Relaxed structures: Pmmn Ag3Sn(021) on P63/mmc Co(10-10)

1 cell of Ag3Sn(021) on 6 of Co(10-10), with [100] along [1-210]; the film is strained by +3.5% and +0.4% in the plane and −2.1% along its normal. The learned potential PET-MAD placed the film on the substrate, for up to three pairs of terminations. DFT then relaxed up to 6 Å on each side of the interface, with the rest of the substrate held and the rest of the film rigid, and the same atoms of each slab alone.

The interface (30 Ag, 72 Co and 10 Sn atoms), relaxed in r2SCAN+rVV10:
112
Lattice="4.9325 0 0 0 12.008 0 0 0 38.4" pbc="T T F"
Co 1.233 3.002 7.157
Co 3.699 3.002 7.157
Co 1.233 7.005 7.157
Co 3.699 7.005 7.157
Co 1.233 11.007 7.157
Co 3.699 11.007 7.157
Co 0 1.001 7.869
Co 2.466 1.001 7.869
Co 0 5.003 7.869
Co 2.466 5.003 7.869
Co 0 9.006 7.869
Co 2.466 9.006 7.869
Co 0 3.002 9.293
Co 2.466 3.002 9.293
Co 0 7.005 9.293
Co 2.466 7.005 9.293
Co 0 11.007 9.293
Co 2.466 11.007 9.293
Co 1.233 1.001 10.005
Co 3.699 1.001 10.005
Co 1.233 5.003 10.005
Co 3.699 5.003 10.005
Co 1.233 9.006 10.005
Co 3.699 9.006 10.005
Co 1.233 3.002 11.429
Co 3.699 3.002 11.429
Co 1.233 7.005 11.429
Co 3.699 7.005 11.429
Co 1.233 11.007 11.429
Co 3.699 11.007 11.429
Co 0 1.001 12.141
Co 2.466 1.001 12.141
Co 0 5.003 12.141
Co 2.466 5.003 12.141
Co 0 9.006 12.141
Co 2.466 9.006 12.141
Co 0 3.002 13.562
Co 2.465 3 13.562
Co 2.465 7.005 13.555
Co 4.931 7.006 13.55
Co 0 11.007 13.559
Co 2.465 11.009 13.558
Co 1.234 1.001 14.273
Co 3.701 1.001 14.274
Co 1.233 5.003 14.275
Co 3.695 5.002 14.274
Co 1.233 9.007 14.278
Co 3.695 9.009 14.276
Co 1.234 3.001 15.705
Co 3.694 3.001 15.703
Co 1.218 7.004 15.685
Co 3.706 7.005 15.684
Co 1.238 11.009 15.698
Co 3.691 11.008 15.698
Co 0.006 1.001 16.402
Co 2.469 1.004 16.407
Co 2.458 4.987 16.403
Co 4.925 5.008 16.401
Co 2.46 9.019 16.413
Co 4.925 9 16.407
Co 2.469 7.007 17.726
Co 4.928 3.024 17.806
Co 0.002 7.006 17.847
Co 0 10.997 17.779
Co 2.463 11.006 17.846
Co 2.464 3.004 17.853
Co 1.248 1.012 18.492
Co 3.719 1.008 18.473
Co 1.19 5.01 18.506
Co 3.692 5.015 18.496
Co 1.197 8.997 18.521
Co 3.697 8.994 18.502
Sn 2.288 6.953 20.254
Ag 4.928 2.571 20.446
Sn 0.034 11.386 20.394
Ag 2.449 3.797 20.535
Ag 2.49 10.066 20.644
Ag 2.612 0.93 20.838
Ag 4.753 5.449 20.907
Ag 4.756 8.399 20.914
Ag 1.858 5.453 22.844
Ag 1.849 8.395 22.832
Sn 1.597 2.468 22.888
Ag 1.565 11.394 22.921
Ag 4.065 0.897 23.445
Ag 4.167 3.922 23.4
Ag 4.132 9.967 23.442
Sn 4.3 6.918 23.545
Ag 1.748 0.914 25.312
Ag 1.744 3.949 25.293
Ag 1.747 6.911 25.307
Sn 1.747 9.944 25.304
Sn 4.213 2.399 26.139
Ag 4.212 5.428 26.137
Ag 4.214 8.393 26.149
Ag 4.211 11.429 26.131
Ag 1.746 2.378 27.921
Sn 1.749 5.428 27.879
Ag 1.747 8.408 27.857
Ag 1.744 11.503 27.912
Ag 4.212 0.942 28.583
Ag 4.214 6.876 28.616
Sn 4.213 9.892 28.64
Ag 4.218 3.96 28.655
Ag 1.75 6.922 30.45
Ag 1.75 9.89 30.436
Ag 1.748 3.941 30.458
Sn 1.749 0.951 30.643
Ag 4.212 2.454 31.006
Ag 4.214 8.384 31.032
Ag 4.218 11.44 31.032
Sn 4.213 5.442 31.307

The strained slab of Pmmn Ag3Sn(021) alone (30 Ag and 10 Sn atoms), relaxed in r2SCAN+rVV10:
40
Lattice="4.9325 0 0 0 12.008 0 0 0 25.6" pbc="T T F"
Sn 1.721 6.892 7.263
Ag 1.72 0.907 7.472
Ag 1.72 3.968 7.479
Ag 1.721 9.901 7.482
Sn 4.187 11.381 7.906
Ag 4.187 8.43 8.039
Ag 4.186 2.421 8.097
Ag 4.187 5.435 8.102
Sn 1.719 2.452 9.837
Ag 1.719 8.406 9.84
Ag 1.719 5.468 9.92
Ag 1.718 11.404 9.927
Ag 4.185 0.846 10.596
Sn 4.185 6.935 10.641
Ag 4.184 9.987 10.605
Ag 4.184 3.921 10.651
Ag 1.719 0.933 12.391
Ag 1.716 3.968 12.372
Ag 1.718 6.931 12.387
Sn 1.718 9.963 12.383
Sn 4.184 2.419 13.219
Ag 4.184 5.448 13.216
Ag 4.185 8.413 13.228
Ag 4.183 11.449 13.21
Ag 1.718 8.428 14.936
Ag 1.717 2.397 15
Sn 1.72 5.447 14.958
Ag 1.715 11.522 14.991
Ag 4.183 0.962 15.662
Ag 4.189 3.979 15.735
Ag 4.185 6.895 15.695
Sn 4.184 9.912 15.719
Ag 1.719 3.96 17.537
Ag 1.721 6.941 17.529
Ag 1.721 9.91 17.515
Sn 1.72 0.97 17.723
Ag 4.184 2.473 18.085
Ag 4.185 8.403 18.111
Ag 4.189 11.459 18.112
Sn 4.184 5.462 18.387
